Relaxed structures from a DFT study of these cases:
- a layer of atomic F on the Mo(110) surface; 5.3 F atoms/nm²
- subsurface interstitial F under the Mo(110) surface
- inward diffusion of F at the Mo(110) surface
- outward diffusion of F at the Mo(110) surface
- the transition state for diffusion of F into the Mo(110) surface

They can include metastable forms, forms that only their symmetry keeps from distorting, and reference structures, such as a clean host or a free molecule. Many lattices were held, and may come from another functional. Learned potentials proposed many of the starting structures, and made any amorphous part.

A slab (3 F and 48 Mo atoms), relaxed in rev-vdW-DF2 with the first 16 atoms held:
51
Lattice="7.7127 0 0 -2.5709 7.2716 0 0 0 24.6" pbc="T T F"
Mo 0 0 5.5
Mo 2.571 0.909 5.5
Mo 5.142 1.818 5.5
Mo 0 2.727 5.5
Mo 2.571 3.636 5.5
Mo 5.142 4.545 5.5
Mo 0 5.454 5.5
Mo 2.571 6.363 5.5
Mo 3.856 0 7.727
Mo 6.427 0.909 7.727
Mo 1.286 1.818 7.727
Mo 3.856 2.727 7.727
Mo -1.286 3.636 7.727
Mo 1.286 4.545 7.727
Mo 3.856 5.454 7.727
Mo -1.286 6.363 7.727
Mo 0.003 0.002 9.955
Mo 2.569 0.908 9.96
Mo 5.141 1.817 9.955
Mo 0 2.727 9.961
Mo 2.572 3.64 9.955
Mo 5.142 4.545 9.961
Mo 0.003 5.458 9.953
Mo 2.57 6.36 9.96
Mo 3.857 0.001 12.189
Mo 6.426 0.908 12.184
Mo 1.289 1.819 12.187
Mo 3.856 2.725 12.184
Mo -1.281 3.642 12.171
Mo 1.286 4.546 12.193
Mo 3.856 5.457 12.187
Mo -1.284 6.363 12.193
Mo 0.003 0.007 14.43
Mo 5.139 1.813 14.393
Mo -0.008 2.714 14.419
Mo 2.577 3.641 14.43
Mo 5.132 4.533 14.419
Mo -0.005 5.447 14.444
Mo 2.565 0.897 14.453
Mo 2.561 6.353 14.453
Mo 1.278 1.877 16.543
Mo 6.393 3.588 16.498
Mo 3.914 5.466 16.543
Mo 3.935 0.111 16.582
Mo 6.376 0.838 16.621
Mo 3.807 2.655 16.621
Mo 1.186 4.441 16.644
Mo -1.35 6.234 16.644
F 0.464 0.632 18.07
F 3.012 4.284 18.07
F 0.481 6.134 18.065

A slab (3 F and 48 Mo atoms), relaxed in rev-vdW-DF2 with the first 16 atoms held:
51
Lattice="7.7127 0 0 -2.5709 7.2716 0 0 0 24.6" pbc="T T F"
Mo 0 0 5.5
Mo 2.571 0.909 5.5
Mo 5.142 1.818 5.5
Mo 0 2.727 5.5
Mo 2.571 3.636 5.5
Mo 5.142 4.545 5.5
Mo 0 5.454 5.5
Mo 2.571 6.363 5.5
Mo 3.856 0 7.727
Mo 6.427 0.909 7.727
Mo 1.286 1.818 7.727
Mo 3.856 2.727 7.727
Mo -1.286 3.636 7.727
Mo 1.286 4.545 7.727
Mo 3.856 5.454 7.727
Mo -1.286 6.363 7.727
Mo 7.711 0.001 9.958
Mo 2.57 0.907 9.958
Mo 5.143 1.822 9.956
Mo 0.001 2.727 9.958
Mo 2.574 3.639 9.956
Mo 5.141 4.543 9.96
Mo 0.001 5.452 9.957
Mo 2.57 6.364 9.958
Mo 3.856 0 12.181
Mo 6.424 0.909 12.182
Mo 1.285 1.818 12.181
Mo 3.858 2.73 12.193
Mo -1.284 3.636 12.191
Mo 1.286 4.542 12.182
Mo 3.856 5.455 12.191
Mo -1.286 6.362 12.19
Mo 0.008 0.002 14.419
Mo 2.568 0.905 14.421
Mo 5.141 1.809 14.432
Mo -0.011 2.728 14.427
Mo 2.563 3.633 14.432
Mo 0 5.463 14.419
Mo 2.576 6.353 14.426
Mo 5.129 4.527 14.453
Mo 3.819 0.01 16.534
Mo 1.305 1.785 16.531
Mo 6.337 0.859 16.587
Mo 3.836 2.7 16.62
Mo -1.184 3.717 16.584
Mo 1.268 4.444 16.586
Mo 3.899 5.576 16.584
Mo -1.338 6.287 16.616
F 2.11 0.241 18.116
F 5.612 2.496 18.076
F 3.055 4.304 18.076

A slab (3 F and 48 Mo atoms), relaxed in rev-vdW-DF2 with the first 16 atoms held:
51
Lattice="7.7127 0 0 -2.5709 7.2716 0 0 0 24.6" pbc="T T F"
Mo 0 0 5.5
Mo 2.571 0.909 5.5
Mo 5.142 1.818 5.5
Mo 0 2.727 5.5
Mo 2.571 3.636 5.5
Mo 5.142 4.545 5.5
Mo 0 5.454 5.5
Mo 2.571 6.363 5.5
Mo 3.856 0 7.727
Mo 6.427 0.909 7.727
Mo 1.286 1.818 7.727
Mo 3.856 2.727 7.727
Mo -1.286 3.636 7.727
Mo 1.286 4.545 7.727
Mo 3.856 5.454 7.727
Mo -1.286 6.363 7.727
Mo 0 0.004 9.956
Mo 2.569 0.904 9.958
Mo 5.138 1.818 9.96
Mo 0.002 2.724 9.956
Mo 2.569 3.639 9.956
Mo 5.146 4.545 9.96
Mo 0.002 5.459 9.958
Mo 2.571 6.359 9.956
Mo 3.853 0 12.194
Mo 6.429 0.902 12.184
Mo 1.282 1.818 12.19
Mo 3.857 2.722 12.174
Mo -1.286 3.641 12.174
Mo 1.289 4.545 12.19
Mo 3.855 5.461 12.184
Mo -1.282 6.363 12.194
Mo 5.148 1.81 14.401
Mo -0.013 2.719 14.409
Mo 2.583 3.644 14.41
Mo 5.135 4.553 14.402
Mo 2.562 0.899 14.454
Mo 0.009 5.463 14.455
Mo 2.566 6.365 14.459
Mo -2.566 7.268 14.459
Mo 3.879 2.679 16.501
Mo 6.404 3.681 16.5
Mo 3.864 0.155 16.622
Mo 6.405 0.827 16.631
Mo 1.246 1.955 16.598
Mo 1.326 4.405 16.6
Mo 3.879 5.535 16.63
Mo -1.293 6.207 16.623
F 0.084 1.259 18.216
F 2.498 5.088 18.217
F 0.01 6.804 18.19

A slab (3 F and 48 Mo atoms), relaxed in rev-vdW-DF2 with the first 16 atoms held:
51
Lattice="7.7127 0 0 -2.5709 7.2716 0 0 0 24.6" pbc="T T F"
Mo 0 0 5.5
Mo 2.571 0.909 5.5
Mo 5.142 1.818 5.5
Mo 0 2.727 5.5
Mo 2.571 3.636 5.5
Mo 5.142 4.545 5.5
Mo 0 5.454 5.5
Mo 2.571 6.363 5.5
Mo 3.856 0 7.727
Mo 6.427 0.909 7.727
Mo 1.286 1.818 7.727
Mo 3.856 2.727 7.727
Mo -1.286 3.636 7.727
Mo 1.286 4.545 7.727
Mo 3.856 5.454 7.727
Mo -1.286 6.363 7.727
Mo 5.159 1.849 9.931
Mo 0.001 0.004 9.97
Mo 2.563 0.914 9.953
Mo -0.012 2.701 9.952
Mo 2.573 3.633 9.957
Mo 5.144 4.536 9.971
Mo -0.008 5.457 9.964
Mo 2.577 6.36 9.962
Mo 3.885 0.18 12.029
Mo 1.276 4.38 12.088
Mo 6.435 0.897 12.234
Mo 1.271 1.79 12.232
Mo 3.871 2.739 12.22
Mo 6.419 3.634 12.223
Mo 3.895 5.454 12.22
Mo -1.332 6.344 12.226
F 1.203 5.977 13.427
Mo 5.122 1.809 14.461
Mo -0.016 2.667 14.512
Mo 2.56 3.576 14.504
Mo 5.106 4.486 14.523
Mo -2.56 7.267 14.545
Mo 2.552 0.913 14.575
Mo 2.762 6.381 14.718
Mo -0.204 5.341 14.768
Mo 3.946 0.066 16.69
Mo 1.297 1.863 16.673
Mo 3.85 2.64 16.704
Mo 6.314 3.482 16.664
Mo 1.268 4.413 16.724
Mo 3.857 5.332 16.682
Mo 6.418 0.859 16.786
Mo -1.33 6.188 16.782
F 0.375 0.731 18.233
F 0.438 6.09 18.167

A slab (3 F and 48 Mo atoms), relaxed in rev-vdW-DF2 with the first 16 atoms held:
51
Lattice="7.7127 0 0 -2.5709 7.2716 0 0 0 24.6" pbc="T T F"
Mo 0 0 5.5
Mo 2.571 0.909 5.5
Mo 5.142 1.818 5.5
Mo 0 2.727 5.5
Mo 2.571 3.636 5.5
Mo 5.142 4.545 5.5
Mo 0 5.454 5.5
Mo 2.571 6.363 5.5
Mo 3.856 0 7.727
Mo 6.427 0.909 7.727
Mo 1.286 1.818 7.727
Mo 3.856 2.727 7.727
Mo -1.286 3.636 7.727
Mo 1.286 4.545 7.727
Mo 3.856 5.454 7.727
Mo -1.286 6.363 7.727
Mo -0.016 2.701 9.936
Mo 2.574 3.63 9.938
Mo -0.008 5.463 9.941
Mo 0.006 0.008 9.969
Mo 2.57 0.909 9.978
Mo 5.142 1.82 9.967
Mo 5.141 4.547 9.978
Mo 2.58 6.377 9.959
Mo 1.228 4.465 11.961
Mo 3.86 0.051 12.196
Mo 6.434 0.92 12.212
Mo 1.283 1.805 12.24
Mo 3.871 2.731 12.209
Mo 6.422 3.636 12.217
Mo 3.9 5.483 12.179
Mo -1.281 6.377 12.228
F 1.605 5.017 13.875
Mo 7.692 0.046 14.543
Mo 2.574 0.88 14.547
Mo 5.167 1.852 14.468
Mo -0.013 2.699 14.531
Mo 5.103 4.558 14.489
Mo 2.695 3.435 14.587
Mo 2.679 6.567 14.625
Mo -0.231 5.518 14.656
Mo 6.349 3.565 16.623
Mo 3.827 5.355 16.622
Mo 3.977 0.086 16.692
Mo 1.29 1.929 16.711
Mo 3.833 2.675 16.743
Mo 6.437 0.888 16.784
Mo 1.218 4.411 16.819
Mo -1.331 6.209 16.775
F 0.36 0.717 18.228
F 0.433 6.132 18.181

A slab (3 F and 48 Mo atoms), relaxed in rev-vdW-DF2 with the first 16 atoms held:
51
Lattice="7.7127 0 0 -2.5709 7.2716 0 0 0 24.6" pbc="T T F"
Mo 0 0 5.5
Mo 2.571 0.909 5.5
Mo 5.142 1.818 5.5
Mo 0 2.727 5.5
Mo 2.571 3.636 5.5
Mo 5.142 4.545 5.5
Mo 0 5.454 5.5
Mo 2.571 6.363 5.5
Mo 3.856 0 7.727
Mo 6.427 0.909 7.727
Mo 1.286 1.818 7.727
Mo 3.856 2.727 7.727
Mo -1.286 3.636 7.727
Mo 1.286 4.545 7.727
Mo 3.856 5.454 7.727
Mo -1.286 6.363 7.727
Mo 5.16 1.843 9.938
Mo -0.008 5.446 9.929
Mo 7.694 0.011 9.956
Mo 2.569 0.9 9.968
Mo -0.007 2.717 9.968
Mo 2.584 3.62 9.957
Mo 5.136 4.535 9.969
Mo 2.565 6.359 9.966
Mo 3.969 0.154 12.127
Mo 6.416 0.94 12.228
Mo 1.303 1.797 12.242
Mo 3.889 2.723 12.221
Mo 6.412 3.612 12.218
Mo 1.413 4.354 12.151
Mo 3.835 5.468 12.224
Mo -1.51 6.421 12.151
F 0.304 5.887 12.943
Mo 5.144 1.825 14.496
Mo -0.004 2.7 14.526
Mo 2.566 3.654 14.504
Mo 5.125 4.527 14.494
Mo -2.559 7.264 14.545
Mo 2.566 0.939 14.599
Mo 2.601 6.375 14.578
Mo -0.032 5.394 14.909
Mo 3.856 5.388 16.609
Mo 3.98 0.084 16.715
Mo 6.413 0.853 16.727
Mo 1.334 1.903 16.661
Mo 3.834 2.692 16.69
Mo 6.323 3.558 16.661
Mo 1.26 4.472 16.839
Mo -1.365 6.239 16.84
F 0.455 0.71 18.201
F 0.472 6.139 18.229

A slab (3 F and 48 Mo atoms), relaxed in rev-vdW-DF2 with the first 16 atoms held:
51
Lattice="7.7127 0 0 -2.5709 7.2716 0 0 0 24.6" pbc="T T F"
Mo 0 0 5.5
Mo 2.571 0.909 5.5
Mo 5.142 1.818 5.5
Mo 0 2.727 5.5
Mo 2.571 3.636 5.5
Mo 5.142 4.545 5.5
Mo 0 5.454 5.5
Mo 2.571 6.363 5.5
Mo 3.856 0 7.727
Mo 6.427 0.909 7.727
Mo 1.286 1.818 7.727
Mo 3.856 2.727 7.727
Mo -1.286 3.636 7.727
Mo 1.286 4.545 7.727
Mo 3.856 5.454 7.727
Mo -1.286 6.363 7.727
Mo 5.121 1.793 9.937
Mo 2.589 6.382 9.947
Mo 0 0.005 9.971
Mo 2.578 0.907 9.97
Mo 0.003 2.724 9.96
Mo 2.577 3.632 9.955
Mo 5.136 4.552 9.954
Mo -0.002 5.465 9.961
Mo 6.284 3.555 12.043
Mo 1.44 4.611 12.074
Mo 3.853 0.013 12.237
Mo 6.433 0.908 12.227
Mo 1.294 1.792 12.229
Mo 3.851 2.711 12.214
Mo 3.874 5.482 12.215
Mo -1.284 6.412 12.22
F -0.062 4.176 13.444
Mo 2.6 0.97 14.547
Mo 5.142 1.828 14.479
Mo 2.609 3.662 14.491
Mo 5.108 4.555 14.516
Mo 2.579 6.388 14.505
Mo 5.128 7.25 14.529
Mo 0.03 2.524 14.686
Mo -0.01 5.708 14.795
Mo 6.357 3.612 16.599
Mo 3.865 5.406 16.6
Mo 4 0.126 16.74
Mo 1.363 1.952 16.738
Mo 3.857 2.689 16.709
Mo 1.279 4.481 16.737
Mo 6.399 0.832 16.762
Mo -1.345 6.276 16.819
F 0.447 0.708 18.222
F 0.492 6.145 18.203

A slab (3 F and 48 Mo atoms), relaxed in rev-vdW-DF2 with the first 16 atoms held:
51
Lattice="7.7127 0 0 -2.5709 7.2716 0 0 0 24.6" pbc="T T F"
Mo 0 0 5.5
Mo 2.571 0.909 5.5
Mo 5.142 1.818 5.5
Mo 0 2.727 5.5
Mo 2.571 3.636 5.5
Mo 5.142 4.545 5.5
Mo 0 5.454 5.5
Mo 2.571 6.363 5.5
Mo 3.856 0 7.727
Mo 6.427 0.909 7.727
Mo 1.286 1.818 7.727
Mo 3.856 2.727 7.727
Mo -1.286 3.636 7.727
Mo 1.286 4.545 7.727
Mo 3.856 5.454 7.727
Mo -1.286 6.363 7.727
Mo 2.569 0.911 9.96
Mo 5.143 1.815 9.953
Mo -0.002 2.725 9.958
Mo 2.569 3.637 9.957
Mo 5.141 4.544 9.96
Mo 0.002 5.456 9.953
Mo 2.57 6.362 9.959
Mo -2.57 7.269 9.957
Mo 6.427 0.906 12.192
Mo 1.282 1.81 12.184
Mo 3.853 2.724 12.185
Mo -1.284 3.632 12.175
Mo 1.282 4.549 12.189
Mo 3.861 5.457 12.186
Mo -1.287 6.361 12.19
Mo 1.282 7.27 12.184
Mo 2.57 0.899 14.447
Mo 5.144 1.824 14.403
Mo -0.008 2.721 14.431
Mo 2.578 3.622 14.394
Mo 5.137 4.561 14.422
Mo 0.012 5.449 14.418
Mo 2.57 6.364 14.443
Mo 7.707 0.005 14.463
Mo 6.424 3.592 16.528
Mo 3.853 5.395 16.548
Mo 3.893 0.086 16.584
Mo 1.32 1.955 16.561
Mo 3.83 2.716 16.553
Mo 1.307 4.597 16.576
Mo -1.266 6.29 16.604
Mo 6.372 0.878 16.66
F -0.398 2.113 18.117
F 0.476 6.116 18.121
F 4.739 6.629 18.078

A slab (3 F and 48 Mo atoms), relaxed in rev-vdW-DF2 with the first 16 atoms held:
51
Lattice="7.7127 0 0 -2.5709 7.2716 0 0 0 24.6" pbc="T T F"
Mo 0 0 5.5
Mo 2.571 0.909 5.5
Mo 5.142 1.818 5.5
Mo 0 2.727 5.5
Mo 2.571 3.636 5.5
Mo 5.142 4.545 5.5
Mo 0 5.454 5.5
Mo 2.571 6.363 5.5
Mo 3.856 0 7.727
Mo 6.427 0.909 7.727
Mo 1.286 1.818 7.727
Mo 3.856 2.727 7.727
Mo -1.286 3.636 7.727
Mo 1.286 4.545 7.727
Mo 3.856 5.454 7.727
Mo -1.286 6.363 7.727
Mo 2.551 0.883 9.933
Mo 5.147 1.81 9.943
Mo 2.562 3.638 9.942
Mo 0.005 0.005 9.967
Mo -0.001 2.73 9.978
Mo 5.152 4.56 9.961
Mo 0.003 5.46 9.968
Mo 2.572 6.363 9.977
Mo 3.794 2.639 11.971
Mo 6.441 0.917 12.22
Mo 1.277 1.814 12.229
Mo -1.239 3.662 12.176
Mo 1.29 4.56 12.222
Mo 3.866 5.506 12.176
Mo -1.27 6.385 12.225
Mo 1.285 7.261 12.231
F 4.223 3.241 13.856
Mo 0.039 0.028 14.52
Mo -0.034 2.732 14.503
Mo 0.013 5.494 14.52
Mo 2.58 6.328 14.508
Mo 2.553 0.887 14.566
Mo 5.252 1.624 14.597
Mo 2.354 3.664 14.6
Mo 5.298 4.776 14.615
Mo 6.361 3.586 16.615
Mo 3.841 5.387 16.615
Mo 3.897 0.032 16.701
Mo 6.375 0.847 16.694
Mo 1.307 1.867 16.732
Mo 1.222 4.467 16.716
Mo 3.779 2.634 16.77
Mo -1.305 6.373 16.82
F 0.402 6.166 18.242
F 0.675 0.592 18.307

A slab (3 F and 48 Mo atoms), relaxed in rev-vdW-DF2 with the first 16 atoms held:
51
Lattice="7.7127 0 0 -2.5709 7.2716 0 0 0 24.6" pbc="T T F"
Mo 0 0 5.5
Mo 2.571 0.909 5.5
Mo 5.142 1.818 5.5
Mo 0 2.727 5.5
Mo 2.571 3.636 5.5
Mo 5.142 4.545 5.5
Mo 0 5.454 5.5
Mo 2.571 6.363 5.5
Mo 3.856 0 7.727
Mo 6.427 0.909 7.727
Mo 1.286 1.818 7.727
Mo 3.856 2.727 7.727
Mo -1.286 3.636 7.727
Mo 1.286 4.545 7.727
Mo 3.856 5.454 7.727
Mo -1.286 6.363 7.727
Mo 2.58 0.903 9.944
Mo -0.008 2.735 9.941
Mo 2.591 3.665 9.926
Mo 5.145 1.813 9.977
Mo 5.138 4.541 9.973
Mo -0.001 5.456 9.976
Mo 2.568 6.356 9.971
Mo 5.138 7.261 9.96
Mo 1.352 1.916 11.956
Mo 6.379 0.877 12.188
Mo 3.864 2.73 12.226
Mo 6.419 3.632 12.223
Mo 1.286 4.558 12.229
Mo 3.85 5.445 12.208
Mo -1.296 6.309 12.202
Mo 1.278 7.261 12.232
F 0.916 1.293 13.829
Mo 5.159 1.795 14.502
Mo 2.58 3.643 14.475
Mo 5.093 4.502 14.509
Mo -0.027 5.459 14.539
Mo 2.55 6.306 14.537
Mo 2.77 0.851 14.634
Mo -0.108 2.895 14.618
Mo 5.002 7.057 14.656
Mo 3.951 0.073 16.716
Mo 6.38 0.843 16.726
Mo 1.357 2.005 16.74
Mo 3.806 2.699 16.737
Mo 6.34 3.612 16.659
Mo 3.788 5.32 16.673
Mo -1.414 6.249 16.747
Mo 1.248 4.506 16.771
F 0.493 0.648 18.152
F 0.424 6.097 18.185

A slab (3 F and 48 Mo atoms), relaxed in rev-vdW-DF2 with the first 16 atoms held:
51
Lattice="7.7127 0 0 -2.5709 7.2716 0 0 0 24.6" pbc="T T F"
Mo 0 0 5.5
Mo 2.571 0.909 5.5
Mo 5.142 1.818 5.5
Mo 0 2.727 5.5
Mo 2.571 3.636 5.5
Mo 5.142 4.545 5.5
Mo 0 5.454 5.5
Mo 2.571 6.363 5.5
Mo 3.856 0 7.727
Mo 6.427 0.909 7.727
Mo 1.286 1.818 7.727
Mo 3.856 2.727 7.727
Mo -1.286 3.636 7.727
Mo 1.286 4.545 7.727
Mo 3.856 5.454 7.727
Mo -1.286 6.363 7.727
Mo 0.001 0.002 9.961
Mo 2.567 0.904 9.954
Mo 5.141 1.817 9.961
Mo -0.001 2.723 9.955
Mo 2.571 3.635 9.961
Mo 5.142 4.546 9.956
Mo 0.001 5.455 9.96
Mo 2.567 6.36 9.954
Mo 6.427 0.905 12.186
Mo 1.284 1.816 12.193
Mo 3.851 2.72 12.171
Mo -1.285 3.636 12.183
Mo 1.282 4.544 12.186
Mo 3.857 5.454 12.183
Mo -1.286 6.361 12.19
Mo 1.284 7.269 12.193
Mo 2.574 0.914 14.445
Mo 5.149 1.828 14.419
Mo -0.007 2.721 14.428
Mo 2.577 3.646 14.419
Mo 5.143 4.547 14.394
Mo 2.568 6.355 14.429
Mo 0.008 0.007 14.453
Mo 0.005 5.463 14.453
Mo 6.366 0.894 16.545
Mo 3.889 2.772 16.499
Mo 1.29 4.482 16.544
Mo 3.928 0.119 16.643
Mo 1.377 1.92 16.641
Mo -1.232 3.703 16.619
Mo 3.905 5.526 16.619
Mo -1.366 6.249 16.582
F 2.09 0.231 18.06
F -0.46 2.073 18.078
F 2.102 5.717 18.077
